Relaxed surfaces of ThTe (Pm-3m)

Miller indices refer to the conventional cell with roughly a = 3.9 Å. A slab's termination, or an adsorbate's site, needn't be the most stable one. Unless it was free, the lattice is the bulk crystal's, which may come from another functional.

A (110) slab with Te2 beyond the crystal's formula (12 Te and 10 Th atoms), relaxed in r2SCAN+rVV10:
22
Lattice="3.8456 0 0 0 10.8769 0 0 0 29.2161" pbc="T T F"
Te 1.923 0.191 7.791
Te 1.923 5.229 7.796
Th 0 2.707 8.096
Th 0 5.492 10.443
Th 0 10.815 10.437
Te 1.923 2.709 10.645
Te 1.923 8.153 10.572
Te 1.923 0 13.243
Te 1.923 5.435 13.221
Th 0 8.156 13.205
Th 0 2.715 13.285
Th 0 5.443 15.931
Th 0 0.002 16.011
Te 1.923 2.723 15.995
Te 1.923 8.157 15.973
Te 1.923 0.004 18.644
Te 1.923 5.448 18.571
Th 0 2.666 18.773
Th 0 8.219 18.779
Th 0 5.45 21.12
Te 1.923 2.929 21.42
Te 1.923 7.966 21.425

A (110) slab (5 Te and 5 Th atoms), relaxed in r2SCAN+rVV10:
10
Lattice="3.8456 0 0 0 5.4384 0 0 0 26.4969" pbc="T T F"
Te 1.923 0 7.719
Th 0 2.719 7.979
Th 0 0 10.483
Te 1.923 2.719 10.537
Te 1.923 0 13.248
Th 0 2.719 13.248
Th 0 0 16.014
Te 1.923 2.719 15.96
Th 0 2.719 18.518
Te 1.923 0 18.778
